Relaxed surfaces of Sb2I2F11 (C2)

Miller indices refer to the conventional cell with roughly a = 13.1 Å, b = 8.4 Å, c = 5.1 Å, beta = 107.7°. A slab's termination, or an adsorbate's site, needn't be the most stable one. Unless it was free, the lattice is the bulk crystal's, which may come from another functional.

A (111) slab (33 F, 6 I and 6 Sb atoms), relaxed in r2SCAN+rVV10 with the first 17 atoms held:
45
Lattice="7.7991 0 0 3.2328 9.2206 0 0 0 25.7384" pbc="T T F"
F 3.672 7.538 10.719
F 1.608 0.559 11.439
F 4.875 3.938 11.441
F 5.017 0.927 11.48
F 6.06 7.399 11.921
Sb 4.382 8.189 12.32
I 7.988 5.498 12.481
F 10.314 8.947 12.659
F 6.734 2.363 12.956
I 2.024 3.733 13.161
F 3.772 6.663 13.205
Sb 5.558 0.944 13.266
F 7.838 8.585 13.566
F 4.059 1.976 13.805
F 4.869 9 13.932
F 5.012 4.45 14.297
F 6.215 0.85 15.02
F 6.78 1.414 7.155
F 8.019 3.685 7.793
F 3.761 4.107 7.877
F 1.492 1.26 8.235
Sb 7.646 2.076 8.669
I 6.743 8.658 8.917
F 5.794 2.872 9.127
F 5.395 5.516 9.422
F 7.056 0.583 9.632
I 8.526 6.863 9.576
Sb 4.253 4.049 9.672
F 3.296 2.463 9.925
F 2.736 5.064 10.211
F 8.198 2.897 10.264
F 6.194 6.652 15.095
F 9.458 6.857 15.173
F 7.381 4.245 15.553
Sb 5.698 5.045 15.932
I 1.525 2.323 16.074
F 3.844 5.803 16.236
F 3.414 8.433 16.411
I 3.301 0.511 16.712
F 5.051 3.494 16.763
Sb 10.112 7.006 16.922
F 9.264 5.39 17.342
F 8.667 8.094 17.47
F 6.197 5.768 17.574
F 3.15 6.994 18.585

A (11-1) slab (33 F, 6 I and 6 Sb atoms), relaxed in r2SCAN+rVV10 with the first 17 atoms held:
45
Lattice="7.7991 0 0 1.8853 7.7781 0 0 0 27.39" pbc="T T F"
F 6.203 4.774 11.382
F 5.938 0.993 11.766
F 8.49 5.668 12.562
I 1.228 0.268 12.945
F 2.469 3.69 13.01
Sb 6.812 4.992 13.133
F 7.299 3.191 13.248
F 6.102 6.72 13.161
F 4.945 4.383 13.697
F 4.079 1.77 13.807
Sb 3.422 3.347 14.58
I 7.193 0.202 14.835
F 7.271 5.179 14.941
F 1.923 2.447 15.318
F 2.881 4.997 15.263
F 4.862 6.858 15.624
F 4.598 3.077 16.008
F 7.731 2.159 7.13
F 2.059 3.468 8.316
F 7.313 4.414 8.489
F 3.936 1.356 8.645
Sb 8.191 2.785 8.821
I 4.48 5.766 8.828
F 0.977 1.064 9.305
F 6.334 2.144 9.401
F 7.407 7.309 9.672
Sb 4.8 1.153 10.287
F 8.462 3.301 10.611
I 2.624 5.817 10.648
F 4.216 2.838 10.855
F 3.29 0.324 11.079
F 5.244 0.034 16.711
I 7.732 2.325 17.233
F 6.079 5.266 17.383
Sb 5.52 7.047 17.365
F 2.823 0.958 17.485
F 8.924 6.004 17.648
F 2.64 3.863 17.905
F 3.711 6.345 17.955
I 5.822 2.462 19
Sb 2.25 5.347 18.997
F 6.031 7.203 19.155
F 8.681 4.426 19.88
F 2.051 6.947 19.94
F 3.63 4.792 20.139

A (021) slab (44 F, 8 I and 8 Sb atoms), relaxed in r2SCAN+rVV10 with the first 24 atoms held:
60
Lattice="8.0033 0 0 -0.1277 10.2885 0 0 0 27.5232" pbc="T T F"
F 3.454 7.516 11.788
F 0.738 6.521 12.047
F 5.998 6.772 12.04
Sb 4.966 8.527 12.215
Sb 7.363 5.281 12.335
F 3.914 10.104 12.301
F 0.588 3.844 12.494
F 5.887 4.167 12.58
F 6.602 9.298 12.69
I 1.16 1.291 13.391
F 3.612 5.373 13.522
F 5.545 1.629 13.614
F 4.677 8.147 14.028
F 7.349 5.792 14.133
I 1.528 9.19 14.384
F 1.745 4.133 14.913
F 7.031 3.138 15.172
F 4.288 3.389 15.166
Sb 3.257 5.144 15.34
F 2.205 6.72 15.427
Sb 5.654 1.898 15.46
F 6.882 0.46 15.619
F 4.177 0.783 15.705
F 4.892 5.914 15.815
I 4.906 8.112 7.173
F 7.453 2.041 7.272
F 0.854 8.357 7.288
I 5.234 5.685 8.108
F 5.389 0.698 8.255
F 2.416 9.968 8.685
F 7.715 10.17 8.835
Sb 6.842 1.63 8.988
F 5.781 3.203 9.085
Sb 1.117 8.689 9.112
F 2.361 7.274 9.271
F 7.667 7.586 9.508
F 0.399 2.372 9.711
I 2.96 4.7 10.333
F 5.311 8.753 10.392
F 7.253 5.011 10.485
F 6.33 1.132 10.719
F 1.192 9.272 10.888
I 3.402 2.315 11.334
F 1.546 1.72 16.472
I 7.333 8.196 16.639
F 3.785 8.492 16.646
F 2.945 4.775 17.141
F 5.678 2.418 17.241
I 7.817 5.763 17.431
F 2.324 10.15 18.123
F 7.937 0.618 18.195
F 5.069 10.049 18.286
Sb 1.481 1.667 18.356
F 3.182 2.407 18.445
F 0.539 3.319 18.403
Sb 3.75 8.735 18.513
F 2.281 7.561 18.571
F 5.047 7.391 18.752
F 1.458 1.406 20.193
F 3.546 9.153 20.309

A (201) slab (44 F, 8 I and 8 Sb atoms), relaxed in r2SCAN+rVV10 with the first 22 atoms held:
60
Lattice="8.446 0 0 -4.223 9.3828 0 0 0 28.4615" pbc="T T F"
Sb -0.003 2.224 11.686
F -1.065 6.539 12.176
F 1.533 5.947 12.471
F -0.319 4.019 12.607
F 1.533 2.092 12.743
F 7.381 1.499 13.039
Sb -0.003 5.815 13.528
F -3.195 8.796 13.635
F 2.685 8.317 13.945
F 4.387 6.252 14.044
I 4.288 3.49 14.13
I 4.288 0.862 14.332
F 0.164 7.483 14.417
F -1.538 5.418 14.516
F 1.028 4.939 14.827
Sb 4.22 7.92 14.933
F -1.065 2.853 15.423
F 1.533 2.26 15.718
F 8.127 0.333 15.854
F -2.69 7.788 15.99
F 3.158 7.195 16.286
Sb -0.003 2.129 16.775
F -0.091 4.645 7.297
F 0.672 7.327 7.313
F -1.783 6.713 8.15
Sb -0.049 6.071 8.481
F 2.972 0.487 8.977
F 5.653 0.477 9.19
F 1.673 5.721 9.168
F -0.794 5.122 9.922
F 0.029 7.636 9.88
Sb 4.213 0.192 10.329
F 1.053 3.105 10.427
F 0.179 0.539 10.843
F 6.865 2.639 10.77
I 4.378 7.227 10.806
I 4.333 4.632 10.928
F 4.148 1.999 10.964
F -1.405 9.159 11.522
F 1.196 9.118 11.712
F 3.057 4.66 16.895
F 5.643 4.494 17.468
I 0.228 6.449 17.542
I 0.104 9.064 17.457
F 0.254 3.801 17.631
F 6.887 1.771 17.759
F 3.961 2.326 17.785
F 1.033 1.255 18.073
Sb 4.051 4.116 18.38
F 3.505 8.609 18.587
F 4.148 6.071 18.954
F 2.476 4.06 19.394
F -2.502 7.932 19.516
F 5.015 3.668 19.92
Sb 4.162 7.761 20.108
I -0.687 5.395 20.445
F 2.4 7.329 20.586
I -0.246 2.834 20.868
F 4.222 9.351 21.124
F 4.793 6.683 21.503
